Relaxed structures from a DFT study of these cases:
- bulk polar (Pca21) Hf0.5Zr0.5O2; ordered alloy, stress-free
- bulk CsCl-type RhAl; stress-free
- a shorted capacitor of polar (Pca21) Hf0.5Zr0.5O2 (001) between RhAl(110) electrodes; 8 cation planes thick, ordered alloy, CsCl-type RhAl strained to fit the film, abrupt single-domain model

They can include metastable forms, forms that only their symmetry keeps from distorting, and reference structures, such as a clean host or a free molecule. Many lattices were held, and may come from another functional. Learned potentials proposed many of the starting structures, and made any amorphous part.

A periodic stack of film and electrode (30 Al, 24 Hf, 96 O, 30 Rh and 24 Zr atoms), relaxed in r2SCAN+rVV10 with its third lattice vector free:
204
Lattice="5.2453 0 0 0.0046 15.1053 0 -1.3975 -0.9593 31.1405" pbc="T T T"
Zr 2.523 2.566 0.036
Zr 2.389 12.742 0.007
Hf 5.15 15.023 0.164
O 0.756 6.522 0.559
O 3.339 10.991 0.57
O 0.746 11.622 0.722
O 3.425 0.849 0.78
O 3.478 5.917 0.759
O 0.831 1.509 0.88
O 1.375 8.976 0.921
O 4.024 8.566 0.992
O 4.026 13.563 1.219
O 4.086 3.472 1.285
O 1.421 3.96 1.263
O 1.405 14.023 1.315
Hf 0.13 7.552 2.355
Zr 2.726 9.959 2.375
Zr 2.839 4.9 2.549
Hf 0.163 12.633 2.543
Hf 0.226 2.566 2.595
Zr 2.826 15.016 2.586
O 1.911 6.633 3.071
O 4.51 10.922 3.11
O 4.585 5.92 3.224
O 1.915 11.633 3.175
O 4.608 0.851 3.259
O 1.983 1.605 3.281
O 3.809 8.574 3.595
O 1.158 8.955 3.579
O 3.905 3.533 3.804
O 1.263 3.962 3.803
O 3.876 13.592 3.777
O 1.232 13.995 3.8
Zr 2.452 7.583 4.943
Hf -0.181 9.926 4.934
Hf -0.152 -0.144 5.085
Zr 2.48 2.566 5.111
Hf -0.155 4.899 5.065
Zr 2.45 12.62 5.057
O 3.297 5.869 5.649
O 3.323 10.889 5.641
O 3.321 0.817 5.724
O 0.687 1.58 5.744
O 0.7 6.619 5.673
O 0.666 11.63 5.674
O 4.033 8.549 6.188
O 1.388 8.979 6.181
O 4.031 3.535 6.32
O 1.378 3.946 6.317
O 4.023 13.577 6.309
O 1.385 13.994 6.317
Hf 0.177 7.615 7.5
Zr 2.796 9.939 7.507
Zr 2.804 -0.137 7.599
Hf 0.177 2.566 7.59
Zr 2.796 4.924 7.58
Hf 0.18 12.63 7.568
O 4.585 0.835 8.241
O 1.961 1.613 8.2
O 4.59 5.894 8.183
O 1.942 6.662 8.168
O 4.569 10.914 8.2
O 1.957 11.67 8.176
O 3.879 3.533 8.82
O 1.238 3.951 8.82
O 3.874 8.562 8.755
O 1.229 8.99 8.76
O 3.892 13.58 8.837
O 1.24 14.004 8.839
Hf -0.167 9.936 10.047
Hf -0.172 -0.153 10.112
Zr 2.459 2.546 10.095
Hf -0.168 4.901 10.071
Zr 2.451 7.606 10.054
Zr 2.457 12.63 10.105
O 3.278 5.845 10.648
O 3.283 0.786 10.697
O 0.654 1.598 10.705
O 0.669 6.638 10.708
O 3.307 10.883 10.695
O 0.674 11.657 10.728
O 4.016 3.519 11.33
O 1.356 3.94 11.322
O 4.02 8.558 11.305
O 1.376 8.992 11.318
O 4.012 13.566 11.378
O 1.374 14.015 11.372
Zr 2.818 -0.131 12.642
Hf 0.172 2.538 12.592
Zr 2.775 4.904 12.557
Hf 0.184 7.635 12.571
Zr 2.813 9.971 12.595
Hf 0.208 12.646 12.624
O 4.642 0.748 13.142
O 2.002 1.657 13.122
O 4.581 5.872 13.138
O 1.969 6.684 13.165
O 4.633 10.889 13.21
O 2.007 11.734 13.196
O 3.862 3.515 13.834
O 1.243 3.962 13.83
O 3.901 8.564 13.846
O 1.254 9.022 13.87
O 3.948 13.55 13.943
O 1.284 14.034 13.929
Hf -0.222 4.926 14.993
Hf -0.176 -0.162 15.137
Zr 2.403 2.553 15.099
Zr 2.44 7.608 15.068
Hf -0.171 9.97 15.109
Zr 2.475 12.658 15.176
O 0.519 1.709 15.411
O 3.222 0.71 15.467
O 3.246 5.844 15.641
O 0.57 6.724 15.55
O 3.261 10.854 15.587
O 0.646 11.754 15.66
O 3.979 3.56 16.339
O 1.21 4.111 16.35
O 3.936 8.53 16.375
O 1.318 8.993 16.482
O 1.339 14.078 16.527
O 3.932 13.599 16.6
O 2.141 2.053 17.396
Hf 0.161 2.588 17.417
Hf 0.136 7.498 17.456
Zr 2.764 0.14 17.553
Zr 2.756 4.786 17.579
Zr 2.882 9.897 17.614
Hf 0.225 12.613 17.638
O -0.455 0.739 17.843
O -0.607 10.834 17.917
O 1.639 6.372 17.967
O 1.949 11.591 18.1
O 4.197 6.072 18.216
Al -0.046 0.88 19.794
Rh -0.617 3.446 20.006
Al 3.923 6.174 20.023
Al 1.921 11.334 19.982
Rh 1.344 6.148 20.095
Rh 2.89 8.754 20.108
Rh -0.722 11.234 20.115
Rh 2.658 0.978 20.238
Al 1.997 3.51 20.172
Al 0.272 8.741 20.151
Rh 1.01 13.724 20.173
Al 3.644 13.685 20.192
Al 3.735 2.349 22.131
Al 0.279 4.849 22.066
Rh -0.576 7.369 22.149
Al 2.048 7.393 22.126
Al 3.756 9.922 22.139
Al 0.201 12.405 22.143
Al 1.923 -0.175 22.231
Rh -0.671 -0.139 22.239
Rh 1.076 2.36 22.225
Rh 2.918 4.874 22.153
Rh 1.134 9.922 22.178
Rh 2.838 12.404 22.216
Rh 2.827 1.121 24.246
Rh -0.662 3.649 24.23
Al 1.964 3.623 24.24
Rh 1.152 6.136 24.205
Al 3.771 6.131 24.214
Al 0.286 8.636 24.21
Rh 2.91 8.64 24.206
Rh -0.618 11.13 24.244
Al 2.004 11.133 24.246
Rh 1.084 13.627 24.222
Al 3.728 13.685 24.247
Al 0.193 1.131 24.284
Al 1.93 -0.234 26.174
Rh -0.676 -0.154 26.308
Rh 1.046 2.412 26.325
Al 3.697 2.408 26.34
Al 0.274 4.934 26.292
Rh 2.867 4.938 26.277
Rh -0.583 7.4 26.265
Al 2.061 7.402 26.318
Rh 1.201 9.842 26.28
Al 0.223 12.357 26.272
Rh 2.893 12.362 26.301
Al 3.815 9.859 26.353
Rh 2.565 0.979 28.059
Rh 1.114 13.601 28.105
Rh -0.679 3.881 28.276
Al 1.922 3.763 28.407
Rh 1.193 6.265 28.421
Al 0.364 8.625 28.44
Rh -0.393 11.022 28.354
Al 2.169 11.042 28.377
Al 3.782 6.217 28.473
Rh 3.007 8.644 28.491
Al 3.761 13.366 28.501
Al -0.36 1.156 28.617
O 3.712 -0.176 29.44
O 1.026 0.472 29.45
O 2.301 12.491 29.601
O -0.514 2.426 29.941
O 2.1 3.045 30.018
O -0.463 12.723 29.973
Hf 3.724 3.786 31.114
Zr 1.088 6.459 31.078
Hf 3.621 9.097 31.086
